Relaxed structures: FrRbAg2Te2

In FrRbAg2Te2, a fraction x of the Te atoms was replaced by Se. Every composition used one cell of 12 atoms with 4 of these sites, and the atoms and the lattice relaxed.

FrRbAg2Te2 (C2/m), relaxed in r2SCAN (our DFT code):
{"group": "C2/m", "cell": {"a": 8.372, "b": 4.838, "c": 10.909, "beta": 90.01}, "sites": [["Ag", "4i", 0.1669, 0.5, 0.7348], ["Fr", "2a", 0, 0, 0], ["Rb", "2c", 0, 0, 0.5], ["Te", "4i", 0.1665, 0.5, 0.265]]}

FrRbAg2Te2 (C2/m), relaxed in PBEsol (our DFT code):
{"group": "C2/m", "cell": {"a": 8.231, "b": 4.758, "c": 10.781, "beta": 90.0}, "sites": [["Ag", "4i", 0.1668, 0.5, 0.7365], ["Fr", "2a", 0, 0, 0], ["Rb", "2c", 0, 0, 0.5], ["Te", "4i", 0.1667, 0.5, 0.2631]]}

FrRbAg2Te2 (C2/m), relaxed in SG4 (VASP):
{"group": "C2/m", "cell": {"a": 8.231, "b": 4.759, "c": 10.791, "beta": 90.01}, "sites": [["Ag", "4i", 0.167, 0.5, 0.737], ["Fr", "2a", 0, 0, 0], ["Rb", "2c", 0, 0, 0.5], ["Te", "4i", 0.1666, 0.5, 0.2627]]}

FrRbAg2Te2 (C2/m), relaxed in HISS (our DFT code):
{"group": "C2/m", "cell": {"a": 8.381, "b": 4.838, "c": 10.941, "beta": 90.0}, "sites": [["Ag", "4i", 0.1668, 0.5, 0.7355], ["Fr", "2a", 0, 0, 0], ["Rb", "2c", 0, 0, 0.5], ["Te", "4i", 0.1666, 0.5, 0.2632]]}

Fr2Rb2Ag4Te3Se (Cm), relaxed in PBEsol (our DFT code):
{"group": "Cm", "cell": {"a": 22.848, "b": 4.701, "c": 8.128, "beta": 110.81}, "sites": [["Ag", "2a", 0.1312, 0.5, 0.309], ["Ag", "2a", 0.1315, 0, 0.7865], ["Ag", "2a", 0.3672, 0.5, 0.2003], ["Ag", "2a", 0.3698, 0, 0.7031], ["Fr", "2a", 0.0018, 0, 0.0097], ["Fr", "2a", 0.0032, 0.5, 0.4958], ["Rb", "2a", 0.2473, 0.5, 0.7409], ["Rb", "2a", 0.248, 0, 0.2554], ["Se", "2a", 0.1317, 0, 0.4634], ["Te", "2a", 0.1315, 0.5, 0.9657], ["Te", "2a", 0.3662, 0, 0.0329], ["Te", "2a", 0.3706, 0.5, 0.5372]]}

FrRbAg2TeSe (C2/m), relaxed in PBEsol (our DFT code):
{"group": "C2/m", "cell": {"a": 22.655, "b": 4.634, "c": 8.014, "beta": 110.72}, "sites": [["Ag", "4i", 0.1177, 0.5, 0.2961], ["Ag", "4i", 0.1199, 0, 0.7739], ["Fr", "4i", 0.2487, 0.5, 0.7341], ["Rb", "2a", 0, 0, 0], ["Rb", "2d", 0, 0.5, 0.5], ["Se", "4i", 0.1164, 0, 0.4474], ["Te", "4i", 0.1206, 0.5, 0.9551]]}

FrRbAg2TeSe (C2/m), relaxed in SG4 (VASP):
{"group": "C2/m", "cell": {"a": 22.661, "b": 4.635, "c": 8.017, "beta": 110.72}, "sites": [["Ag", "4i", 0.1179, 0.5, 0.296], ["Ag", "4i", 0.1201, 0, 0.7742], ["Fr", "4i", 0.2489, 0.5, 0.7346], ["Rb", "2a", 0, 0, 0], ["Rb", "2d", 0, 0.5, 0.5], ["Se", "4i", 0.1167, 0, 0.4478], ["Te", "4i", 0.1208, 0.5, 0.9555]]}

FrRbAg2TeSe (C2/m), relaxed in HISS (our DFT code):
{"group": "C2/m", "cell": {"a": 22.937, "b": 4.709, "c": 8.158, "beta": 110.83}, "sites": [["Ag", "4i", 0.1167, 0, 0.7947], ["Ag", "4i", 0.119, 0.5, 0.2726], ["Fr", "4i", 0.249, 0, 0.2354], ["Rb", "2a", 0, 0, 0], ["Rb", "2d", 0, 0.5, 0.5], ["Se", "4i", 0.1164, 0.5, 0.9476], ["Te", "4i", 0.1204, 0, 0.4546]]}

Fr2Rb2Ag4TeSe3 (Cm), relaxed in PBEsol (our DFT code):
{"group": "Cm", "cell": {"a": 22.403, "b": 4.573, "c": 7.916, "beta": 110.67}, "sites": [["Ag", "2a", 0.1299, 0, 0.7964], ["Ag", "2a", 0.1321, 0.5, 0.299], ["Ag", "2a", 0.3688, 0, 0.715], ["Ag", "2a", 0.3691, 0.5, 0.1904], ["Fr", "2a", 0.0025, 0, 0.0083], ["Fr", "2a", 0.0034, 0.5, 0.497], ["Rb", "2a", 0.2469, 0, 0.2408], ["Rb", "2a", 0.2475, 0.5, 0.7528], ["Se", "2a", 0.1302, 0.5, 0.9634], ["Se", "2a", 0.1332, 0, 0.4665], ["Se", "2a", 0.3682, 0, 0.0372], ["Te", "2a", 0.3683, 0.5, 0.5331]]}

FrRbAg2Se2 (C2/m), relaxed in r2SCAN (our DFT code):
{"group": "C2/m", "cell": {"a": 7.933, "b": 4.584, "c": 10.454, "beta": 90.01}, "sites": [["Ag", "4i", 0.1668, 0.5, 0.7356], ["Fr", "2a", 0, 0, 0], ["Rb", "2c", 0, 0, 0.5], ["Se", "4i", 0.1666, 0.5, 0.2657]]}

FrRbAg2Se2 (C2/m), relaxed in PBEsol (our DFT code):
{"group": "C2/m", "cell": {"a": 7.8, "b": 4.509, "c": 10.365, "beta": 90.01}, "sites": [["Ag", "4i", 0.1668, 0.5, 0.7375], ["Fr", "2a", 0, 0, 0], ["Rb", "2c", 0, 0, 0.5], ["Se", "4i", 0.1667, 0.5, 0.2636]]}

FrRbAg2Se2 (C2/m), relaxed in HISS (our DFT code):
{"group": "C2/m", "cell": {"a": 7.94, "b": 4.583, "c": 10.469, "beta": 90.0}, "sites": [["Ag", "4i", 0.1667, 0.5, 0.2635], ["Fr", "2a", 0, 0, 0], ["Rb", "2c", 0, 0, 0.5], ["Se", "4i", 0.1667, 0.5, 0.7363]]}
